Relaxed crystal structures

BiAl2Te4 (P4/nnc), relaxed in r2SCAN:
{"group": "P4/nnc", "origin": 2, "cell": {"a": 8.471, "c": 13.561}, "sites": [["Bi", "4e", 0.25, 0.25, 0.1336], ["Al", "4c", 0.25, 0.75, 0.75], ["Al", "4d", 0.25, 0.75, 0], ["Te", "16k", 0.0842, 0.578, 0.6255]]}

BiB2S4 (P4/nnc), relaxed in r2SCAN:
{"group": "P4/nnc", "origin": 2, "cell": {"a": 7.305, "c": 10.405}, "sites": [["Bi", "4e", 0.25, 0.25, 0.1025], ["B", "4c", 0.25, 0.75, 0.75], ["B", "4d", 0.25, 0.75, 0], ["S", "16k", 0.1131, 0.6103, 0.6249]]}

BiAlSiS4 (Ccce), relaxed in r2SCAN:
{"group": "Ccce", "origin": 2, "cell": {"a": 10.548, "b": 12.461, "c": 11.543}, "sites": [["Bi", "8g", 0, 0.25, 0.1214], ["Al", "8h", 0.25, 0, 0.246], ["Si", "8h", 0.25, 0, 0.4928], ["S", "16i", 0.0937, 0.0108, 0.8775], ["S", "16i", 0.2479, 0.1335, 0.1124]]}

BiIn2S4 (P4/nnc), relaxed in r2SCAN:
{"group": "P4/nnc", "origin": 2, "cell": {"a": 7.714, "c": 13.296}, "sites": [["Bi", "4e", 0.25, 0.25, 0.1295], ["In", "4c", 0.25, 0.75, 0.75], ["In", "4d", 0.25, 0.75, 0], ["S", "16k", 0.078, 0.5819, 0.6256]]}

BiMgSiS4 (P4/nnc), relaxed in r2SCAN:
{"group": "P4/nnc", "origin": 2, "cell": {"a": 7.699, "c": 12.242}, "sites": [["Bi", "4e", 0.25, 0.25, 0.1148], ["Mg", "4c", 0.25, 0.75, 0.75], ["Si", "4d", 0.25, 0.75, 0], ["S", "16k", 0.0894, 0.6007, 0.6088]]}

CaBiSiS4 (P4/nnc), relaxed in r2SCAN:
{"group": "P4/nnc", "origin": 2, "cell": {"a": 7.652, "c": 13.76}, "sites": [["Bi", "4e", 0.25, 0.25, 0.1411], ["Si", "4c", 0.25, 0.75, 0.75], ["Ca", "4d", 0.25, 0.75, 0], ["S", "16k", 0.0883, 0.5986, 0.6532]]}

NaBiSiS4 (P4/nnc), relaxed in r2SCAN:
{"group": "P4/nnc", "origin": 2, "cell": {"a": 7.325, "c": 14.266}, "sites": [["Bi", "4e", 0.25, 0.25, 0.0092], ["Na", "4c", 0.25, 0.75, 0.75], ["Si", "4d", 0.25, 0.75, 0], ["S", "16k", 0.0626, 0.6216, 0.5941]]}

LiBiSiS4 (P4/nnc), relaxed in r2SCAN:
{"group": "P4/nnc", "origin": 2, "cell": {"a": 7.15, "c": 12.723}, "sites": [["Bi", "4e", 0.25, 0.25, 0.0105], ["Li", "4c", 0.25, 0.75, 0.75], ["Si", "4d", 0.25, 0.75, 0], ["S", "16k", 0.0735, 0.6018, 0.6074]]}

BiMgAlS4 (P4/nnc), relaxed in r2SCAN:
{"group": "P4/nnc", "origin": 2, "cell": {"a": 7.165, "c": 12.534}, "sites": [["Bi", "4e", 0.25, 0.25, 0.0559], ["Al", "4c", 0.25, 0.75, 0.75], ["Mg", "4d", 0.25, 0.75, 0], ["S", "16k", 0.0699, 0.5821, 0.632]]}

BiCdSiS4 (P4/nnc), relaxed in r2SCAN:
{"group": "P4/nnc", "origin": 2, "cell": {"a": 7.574, "c": 12.963}, "sites": [["Bi", "4e", 0.25, 0.25, 0.1332], ["Si", "4c", 0.25, 0.75, 0.75], ["Cd", "4d", 0.25, 0.75, 0], ["S", "16k", 0.0906, 0.5936, 0.6466]]}
